Relaxed structures from a DFT study of Pt on Au's site in Au (Fm-3m)

They can include metastable forms and reference structures, such as a clean host or a free molecule. Learned potentials proposed many of the starting structures, and made any amorphous part.

A periodic cell (Au215Pt), relaxed in r2SCAN:
216
Lattice="0 12.3734 12.3734 12.3734 0 12.3734 12.3734 12.3734 0" pbc="T T T"
Pt 0 0 0
Au 2.046 2.046 0
Au 4.115 4.115 0
Au 6.187 6.187 0
Au 8.259 8.259 0
Au 10.328 10.328 0
Au 2.046 0 2.046
Au 0 2.046 2.046
Au 12.373 10.328 2.046
Au 10.328 12.373 2.046
Au 6.185 4.124 2.061
Au 4.124 6.185 2.061
Au 8.249 6.189 2.061
Au 6.189 8.249 2.061
Au 4.115 0 4.115
Au 6.185 2.061 4.124
Au 0 4.115 4.115
Au 4.123 4.123 4.123
Au 8.249 4.125 4.125
Au 2.061 6.185 4.124
Au 6.187 6.187 4.124
Au 10.312 6.189 4.124
Au 4.125 8.249 4.125
Au 8.251 8.251 4.123
Au 12.373 8.259 4.115
Au 6.189 10.312 4.124
Au 10.314 10.314 4.121
Au 14.432 10.314 4.121
Au 8.259 12.373 4.115
Au 12.373 12.373 4.136
Au 10.314 14.432 4.121
Au 14.432 14.432 4.121
Au 6.187 0 6.187
Au 4.124 2.061 6.185
Au 8.249 2.061 6.189
Au 2.061 4.124 6.185
Au 6.187 4.124 6.187
Au 10.312 4.124 6.189
Au 0 6.187 6.187
Au 4.124 6.187 6.187
Au 8.249 6.187 6.187
Au 12.373 6.187 6.187
Au 2.061 8.249 6.189
Au 6.187 8.249 6.187
Au 10.312 8.249 6.185
Au 14.435 8.249 6.185
Au 4.124 10.312 6.189
Au 8.249 10.312 6.185
Au 12.373 10.31 6.189
Au 16.498 10.312 6.185
Au 6.187 12.373 6.187
Au 10.31 12.373 6.189
Au 14.437 12.373 6.189
Au 8.249 14.435 6.185
Au 12.373 14.437 6.189
Au 10.312 16.498 6.185
Au 6.189 2.061 8.249
Au 4.125 4.125 8.249
Au 2.061 6.189 8.249
Au 6.187 6.187 8.249
Au 10.312 6.185 8.249
Au 14.435 6.185 8.249
Au 8.249 8.249 8.249
Au 12.373 8.248 8.248
Au 16.498 8.249 8.249
Au 6.185 10.312 8.249
Au 10.311 10.311 8.249
Au 14.436 10.311 8.249
Au 18.562 10.312 8.249
Au 8.248 12.373 8.248
Au 12.373 12.373 8.25
Au 16.499 12.373 8.248
Au 6.185 14.435 8.249
Au 10.311 14.436 8.249
Au 14.436 14.436 8.249
Au 8.249 16.498 8.249
Au 12.373 16.499 8.248
Au 10.312 18.562 8.249
Au 8.259 0 8.259
Au 8.251 4.123 8.251
Au 12.373 4.115 8.259
Au 0 8.259 8.259
Au 4.123 8.251 8.251
Au 4.115 12.373 8.259
Au 10.328 0 10.328
Au 12.373 2.046 10.328
Au 6.189 4.124 10.312
Au 10.314 4.121 10.314
Au 14.432 4.121 10.314
Au 4.124 6.189 10.312
Au 8.249 6.185 10.312
Au 12.373 6.189 10.31
Au 16.498 6.185 10.312
Au 6.185 8.249 10.312
Au 10.311 8.249 10.311
Au 14.436 8.249 10.311
Au 18.562 8.249 10.312
Au 0 10.328 10.328
Au 4.121 10.314 10.314
Au 8.249 10.311 10.311
Au 12.373 10.311 10.311
Au 16.498 10.311 10.311
Au 20.626 10.314 10.314
Au 2.046 12.373 10.328
Au 6.189 12.373 10.31
Au 10.311 12.373 10.311
Au 14.436 12.373 10.311
Au 18.558 12.373 10.31
Au 4.121 14.432 10.314
Au 8.249 14.436 10.311
Au 12.373 14.436 10.311
Au 16.498 14.436 10.311
Au 20.626 14.432 10.314
Au 6.185 16.498 10.312
Au 10.311 16.498 10.311
Au 14.436 16.498 10.311
Au 8.249 18.562 10.312
Au 12.373 18.558 10.31
Au 10.314 20.626 10.314
Au 14.432 20.626 10.314
Au 10.328 2.046 12.373
Au 8.259 4.115 12.373
Au 12.373 4.136 12.373
Au 6.187 6.187 12.373
Au 10.31 6.189 12.373
Au 14.437 6.189 12.373
Au 8.248 8.248 12.373
Au 12.373 8.25 12.373
Au 16.499 8.248 12.373
Au 4.115 8.259 12.373
Au 2.046 10.328 12.373
Au 6.189 10.31 12.373
Au 10.311 10.311 12.373
Au 14.436 10.311 12.373
Au 18.558 10.31 12.373
Au 4.136 12.373 12.373
Au 8.25 12.373 12.373
Au 12.373 12.373 12.373
Au 16.497 12.373 12.373
Au 20.611 12.373 12.373
Au 6.189 14.437 12.373
Au 10.311 14.436 12.373
Au 14.436 14.436 12.373
Au 18.558 14.437 12.373
Au 8.248 16.499 12.373
Au 12.373 16.497 12.373
Au 16.499 16.499 12.373
Au 10.31 18.558 12.373
Au 14.437 18.558 12.373
Au 12.373 20.611 12.373
Au 10.314 4.121 14.432
Au 14.432 4.121 14.432
Au 8.249 6.185 14.435
Au 12.373 6.189 14.437
Au 6.185 8.249 14.435
Au 10.311 8.249 14.436
Au 14.436 8.249 14.436
Au 4.121 10.314 14.432
Au 8.249 10.311 14.436
Au 12.373 10.311 14.436
Au 16.498 10.311 14.436
Au 20.626 10.314 14.432
Au 6.189 12.373 14.437
Au 10.311 12.373 14.436
Au 14.436 12.373 14.436
Au 18.558 12.373 14.437
Au 4.121 14.432 14.432
Au 8.249 14.436 14.436
Au 12.373 14.436 14.436
Au 16.498 14.436 14.436
Au 20.626 14.432 14.432
Au 10.311 16.498 14.436
Au 14.436 16.498 14.436
Au 18.562 16.498 14.435
Au 12.373 18.558 14.437
Au 16.498 18.562 14.435
Au 10.314 20.626 14.432
Au 14.432 20.626 14.432
Au 10.312 6.185 16.498
Au 8.249 8.249 16.498
Au 12.373 8.248 16.499
Au 6.185 10.312 16.498
Au 10.311 10.311 16.498
Au 14.436 10.311 16.498
Au 8.248 12.373 16.499
Au 12.373 12.373 16.497
Au 16.499 12.373 16.499
Au 10.311 14.436 16.498
Au 14.436 14.436 16.498
Au 18.562 14.435 16.498
Au 12.373 16.499 16.499
Au 16.498 16.498 16.498
Au 20.624 16.496 16.496
Au 14.435 18.562 16.498
Au 18.56 18.56 16.498
Au 16.496 20.624 16.496
Au 10.312 8.249 18.562
Au 8.249 10.312 18.562
Au 12.373 10.31 18.558
Au 10.31 12.373 18.558
Au 14.437 12.373 18.558
Au 12.373 14.437 18.558
Au 16.498 14.435 18.562
Au 14.435 16.498 18.562
Au 18.56 16.498 18.56
Au 16.498 18.56 18.56
Au 20.623 18.56 18.56
Au 18.56 20.623 18.56
Au 10.314 10.314 20.626
Au 14.432 10.314 20.626
Au 12.373 12.373 20.611
Au 10.314 14.432 20.626
Au 14.432 14.432 20.626
Au 16.496 16.496 20.624
Au 18.56 18.56 20.623
Au 20.624 20.624 20.624
